Relaxed structures: C2/m As2Te3(001) on P63/mmc MoTe2(0001)

4 cells of As2Te3(001) on 11 of MoTe2(0001), with [130] along [5-4-10]; the film is strained by +2.8% and −1.2% in the plane and −0.6% along its normal. The learned potential PET-MAD placed the film on the substrate, for up to three pairs of terminations. DFT then relaxed up to 6 Å on each side of the interface, with the rest of the substrate held and the rest of the film rigid, and the same atoms of each slab alone.

The interface (48 As, 44 Mo and 160 Te atoms), relaxed in r2SCAN+rVV10:
252
Lattice="-1.7729 9.2123 0 -12.4104 -3.0708 0 0 0 71.68" pbc="T T F"
Te -10.642 -2.047 7.728
Te -12.415 1.024 7.728
Te -8.87 1.024 7.728
Te -5.324 1.024 7.728
Te -1.778 1.024 7.728
Te -10.642 4.094 7.728
Te -7.097 4.094 7.728
Te -3.551 4.094 7.728
Te -8.87 7.165 7.728
Te -5.324 7.165 7.728
Te -1.778 7.165 7.728
Mo -12.417 -1.023 9.518
Mo -8.872 -1.023 9.518
Mo -5.326 -1.023 9.518
Mo -10.644 2.048 9.518
Mo -7.099 2.048 9.518
Mo -3.553 2.048 9.518
Mo -12.417 5.119 9.518
Mo -8.872 5.119 9.518
Mo -5.326 5.119 9.518
Mo -1.78 5.119 9.518
Mo -3.553 8.19 9.518
Te -10.643 -2.047 11.311
Te -12.416 1.024 11.311
Te -8.87 1.023 11.311
Te -5.325 1.024 11.311
Te -1.779 1.024 11.311
Te -10.643 4.094 11.311
Te -7.098 4.094 11.311
Te -3.552 4.094 11.311
Te -8.87 7.165 11.311
Te -5.325 7.165 11.311
Te -1.779 7.165 11.311
Te -12.41 -1.024 14.789
Te -8.865 -1.024 14.789
Te -5.319 -1.024 14.789
Te -10.637 2.047 14.789
Te -7.092 2.047 14.789
Te -3.546 2.047 14.789
Te -12.41 5.118 14.789
Te -8.865 5.118 14.789
Te -5.319 5.118 14.789
Te -1.773 5.118 14.789
Te -3.546 8.189 14.789
Mo -10.637 -2.047 16.585
Mo -12.41 1.024 16.585
Mo -8.865 1.024 16.585
Mo -5.319 1.024 16.585
Mo -1.773 1.024 16.585
Mo -10.637 4.094 16.585
Mo -7.092 4.094 16.585
Mo -3.546 4.094 16.585
Mo -8.865 7.165 16.585
Mo -5.319 7.165 16.585
Mo -1.773 7.165 16.585
Te -12.41 -1.024 18.38
Te -8.865 -1.024 18.38
Te -5.319 -1.024 18.38
Te -10.637 2.047 18.38
Te -7.092 2.047 18.38
Te -3.546 2.047 18.38
Te -12.41 5.118 18.38
Te -8.865 5.118 18.38
Te -5.319 5.118 18.38
Te -1.773 5.118 18.38
Te -3.546 8.189 18.38
Te -10.637 -2.047 21.909
Te -12.41 1.024 21.909
Te -8.865 1.024 21.909
Te -5.319 1.024 21.909
Te -1.773 1.024 21.909
Te -10.637 4.094 21.909
Te -7.092 4.094 21.909
Te -3.546 4.094 21.909
Te -8.865 7.165 21.909
Te -5.319 7.165 21.909
Te -1.773 7.165 21.909
Mo -12.41 -1.024 23.704
Mo -8.865 -1.024 23.704
Mo -5.319 -1.024 23.704
Mo -10.637 2.047 23.704
Mo -7.092 2.047 23.704
Mo -3.546 2.047 23.704
Mo -12.41 5.118 23.704
Mo -8.865 5.118 23.704
Mo -5.319 5.118 23.704
Mo -1.773 5.118 23.704
Mo -3.546 8.189 23.704
Te -10.637 -2.047 25.5
Te -12.41 1.024 25.5
Te -8.865 1.024 25.5
Te -5.319 1.024 25.5
Te -1.773 1.024 25.5
Te -10.637 4.094 25.5
Te -7.092 4.094 25.5
Te -3.546 4.094 25.5
Te -8.865 7.165 25.5
Te -5.319 7.165 25.5
Te -1.773 7.165 25.5
Te -12.385 -1.012 28.968
Te -8.849 -1.03 29.01
Te -5.323 -1.021 28.986
Te -7.093 2.047 29.008
Te -10.608 2.05 28.994
Te -3.552 2.052 28.963
Te -12.384 5.112 28.989
Te -8.847 5.118 29.005
Te -5.323 5.124 28.982
Te -1.758 5.119 28.965
Te -3.537 8.201 28.959
Mo -1.763 1.048 30.744
Mo -10.643 -2.054 30.783
Mo -12.391 1.033 30.768
Mo -8.862 1.015 30.806
Mo -5.307 1.021 30.781
Mo -10.611 4.087 30.797
Mo -7.079 4.097 30.801
Mo -3.538 4.099 30.755
Mo -8.845 7.156 30.804
Mo -5.307 7.185 30.763
Mo -1.774 7.167 30.756
Te -3.525 2.061 32.549
Te -1.767 5.12 32.541
Te -3.535 8.229 32.538
Te -8.87 -1.053 32.581
Te -12.418 -1.008 32.562
Te -5.289 -1.018 32.583
Te -10.634 2.042 32.602
Te -7.076 2.036 32.583
Te -12.416 5.096 32.554
Te -8.844 5.113 32.613
Te -5.286 5.144 32.555
As -11.135 -2.6 35.63
As -3.164 6.543 35.642
As -8.548 0.527 35.656
As -5.891 3.542 35.671
Te -6.67 -1.094 36.431
Te -4.005 1.943 36.476
Te -11.037 5.007 36.455
Te -1.28 4.97 36.498
Te -2.655 8.811 37.041
Te -10.658 -0.392 37.119
Te -5.312 5.771 37.104
Te -8 2.705 37.164
As -8.558 -2.118 38.4
As -5.911 0.959 38.421
As -12.975 4.005 38.398
As -3.237 4.011 38.422
Te -4.002 -0.643 39.517
Te -11.084 2.419 39.526
Te -1.341 2.411 39.525
Te -8.424 5.505 39.52
Te -8.011 0.068 40.138
Te -5.345 3.148 40.136
Te -12.432 6.213 40.119
Te -2.674 6.221 40.117
As -13.183 1.531 41.234
As -3.432 1.531 41.234
As -10.524 4.602 41.234
As -7.865 7.673 41.234
Te -11.124 -0.119 42.701
Te -1.373 -0.119 42.701
Te -8.464 2.952 42.701
Te -5.805 6.023 42.701
Te -5.418 0.6 43.155
Te -12.509 3.671 43.155
Te -2.758 3.671 43.155
Te -9.85 6.742 43.155
As -10.642 2.113 44.178
As -0.891 2.113 44.178
As -7.983 5.184 44.178
As -5.324 8.254 44.178
As -7.867 -0.088 45.425
As -5.208 2.983 45.425
As -12.3 6.053 45.425
As -2.549 6.053 45.425
Te -13.078 1.438 46.453
Te -3.327 1.438 46.453
Te -10.418 4.509 46.453
Te -7.759 7.58 46.453
Te -10.031 -0.927 46.909
Te -7.372 2.144 46.909
Te -4.712 5.215 46.909
Te -2.053 8.286 46.909
As -5.319 0.492 48.368
As -12.411 3.563 48.368
As -2.659 3.563 48.368
As -9.751 6.634 48.368
Te -10.454 1.948 49.445
Te -0.703 1.948 49.445
Te -7.794 5.019 49.445
Te -5.135 8.09 49.445
Te -7.403 -0.424 50.092
Te -4.743 2.647 50.092
Te -11.835 5.717 50.092
Te -2.084 5.717 50.092
As -12.546 1.022 51.167
As -2.795 1.022 51.167
As -9.887 4.093 51.167
As -7.228 7.163 51.167
Te -10.487 -0.628 52.634
Te -7.828 2.443 52.634
Te -5.168 5.514 52.634
Te -2.509 8.585 52.634
Te -4.781 0.091 53.088
Te -11.873 3.162 53.088
Te -2.122 3.162 53.088
Te -9.213 6.233 53.088
As -12.665 -1.467 54.11
As -10.006 1.604 54.11
As -7.346 4.675 54.11
As -4.687 7.745 54.11
As -7.231 -0.597 55.358
As -4.571 2.474 55.358
As -11.663 5.544 55.358
As -1.912 5.544 55.358
Te -12.441 0.929 56.385
Te -2.69 0.929 56.385
Te -9.782 4 56.385
Te -7.122 7.071 56.385
Te -9.394 -1.436 56.842
Te -6.735 1.635 56.842
Te -13.827 4.706 56.842
Te -4.076 4.706 56.842
As -4.682 -0.017 58.3
As -11.774 3.054 58.3
As -2.023 3.054 58.3
As -9.114 6.125 58.3
Te -12.491 -1.633 59.386
Te -9.832 1.438 59.386
Te -7.173 4.508 59.386
Te -4.513 7.579 59.386
Te -6.754 -0.913 60.039
Te -4.094 2.158 60.039
Te -11.186 5.229 60.039
Te -1.435 5.228 60.039
As -11.927 0.537 61.132
As -2.176 0.537 61.132
As -9.268 3.608 61.132
As -6.608 6.679 61.132
Te -9.832 -1.201 62.514
Te -7.173 1.87 62.514
Te -4.513 4.941 62.514
Te -1.854 8.011 62.514
Te -4.088 -0.45 63.076
Te -11.18 2.621 63.076
Te -1.429 2.621 63.076
Te -8.521 5.692 63.076
As -11.973 -2.045 63.935
As -9.314 1.026 63.935
As -6.654 4.097 63.935
As -3.995 7.168 63.935

The strained slab of C2/m As2Te3(001) alone (48 As and 72 Te atoms), relaxed in r2SCAN+rVV10:
120
Lattice="-1.7729 9.2123 0 -12.4104 -3.0708 0 0 0 43.2" pbc="T T F"
As -11.17 -2.599 7.472
As -8.51 0.47 7.471
As -5.851 3.542 7.471
As -3.192 6.613 7.472
Te -6.635 -1.119 8.282
Te -3.976 1.953 8.281
Te -11.068 5.024 8.282
Te -1.317 5.023 8.282
Te -10.621 -0.396 8.949
Te -7.962 2.673 8.948
Te -5.303 5.745 8.948
Te -2.644 8.816 8.949
As -5.881 0.935 10.233
As -12.972 4.006 10.233
As -3.221 4.006 10.233
As -10.313 7.077 10.233
Te -3.977 -0.659 11.346
Te -11.069 2.412 11.346
Te -1.318 2.412 11.346
Te -8.409 5.483 11.347
Te -7.98 0.062 11.957
Te -5.32 3.133 11.956
Te -12.412 6.204 11.957
Te -2.661 6.204 11.957
As -13.154 1.512 13.066
As -3.403 1.512 13.066
As -10.495 4.583 13.066
As -7.836 7.654 13.066
Te -11.095 -0.138 14.532
Te -1.344 -0.137 14.532
Te -8.435 2.933 14.532
Te -5.776 6.004 14.532
Te -5.389 0.581 14.986
Te -12.48 3.652 14.986
Te -2.729 3.652 14.986
Te -9.821 6.723 14.986
As -10.614 2.094 16.009
As -0.863 2.094 16.009
As -7.954 5.165 16.009
As -5.295 8.236 16.009
As -7.838 -0.107 17.257
As -5.179 2.964 17.257
As -12.271 6.035 17.257
As -2.52 6.035 17.257
Te -13.049 1.419 18.284
Te -3.298 1.419 18.284
Te -10.39 4.49 18.284
Te -7.73 7.561 18.284
Te -10.002 -0.945 18.74
Te -7.343 2.125 18.74
Te -4.683 5.196 18.74
Te -2.024 8.267 18.74
As -5.29 0.474 20.199
As -12.382 3.544 20.199
As -2.631 3.544 20.199
As -9.722 6.615 20.199
Te -10.425 1.929 21.277
Te -0.674 1.929 21.277
Te -7.765 5 21.277
Te -5.106 8.071 21.277
Te -7.374 -0.443 21.923
Te -4.715 2.628 21.923
Te -11.806 5.699 21.923
Te -2.055 5.699 21.923
As -12.518 1.003 22.998
As -2.767 1.003 22.998
As -9.858 4.074 22.998
As -7.199 7.145 22.998
Te -10.458 -0.647 24.465
Te -7.799 2.424 24.465
Te -5.139 5.495 24.465
Te -2.48 8.566 24.465
Te -4.752 0.072 24.919
Te -11.844 3.143 24.919
Te -2.093 3.143 24.919
Te -9.184 6.214 24.919
As -12.636 -1.486 25.942
As -9.977 1.585 25.942
As -7.317 4.656 25.942
As -4.658 7.726 25.942
As -7.202 -0.616 27.189
As -4.542 2.455 27.189
As -11.634 5.526 27.189
As -1.883 5.526 27.189
Te -12.412 0.91 28.217
Te -2.661 0.91 28.217
Te -9.753 3.981 28.217
Te -7.093 7.052 28.217
Te -9.365 -1.455 28.673
Te -6.706 1.616 28.673
Te -13.798 4.687 28.673
Te -4.047 4.687 28.673
As -4.653 -0.035 30.132
As -11.745 3.035 30.132
As -1.994 3.035 30.132
As -9.085 6.106 30.132
Te -12.463 -1.652 31.217
Te -9.803 1.419 31.217
Te -7.144 4.49 31.217
Te -4.484 7.56 31.217
Te -6.725 -0.932 31.87
Te -4.065 2.139 31.87
Te -11.157 5.21 31.87
Te -1.406 5.21 31.87
As -11.898 0.519 32.963
As -2.147 0.519 32.963
As -9.239 3.589 32.963
As -6.579 6.66 32.963
Te -9.803 -1.22 34.345
Te -7.144 1.851 34.345
Te -4.484 4.922 34.345
Te -1.825 7.993 34.345
Te -4.059 -0.469 34.907
Te -11.151 2.602 34.907
Te -1.4 2.602 34.907
Te -8.492 5.673 34.907
As -11.944 -2.063 35.766
As -9.285 1.008 35.766
As -6.625 4.078 35.766
As -3.966 7.149 35.766
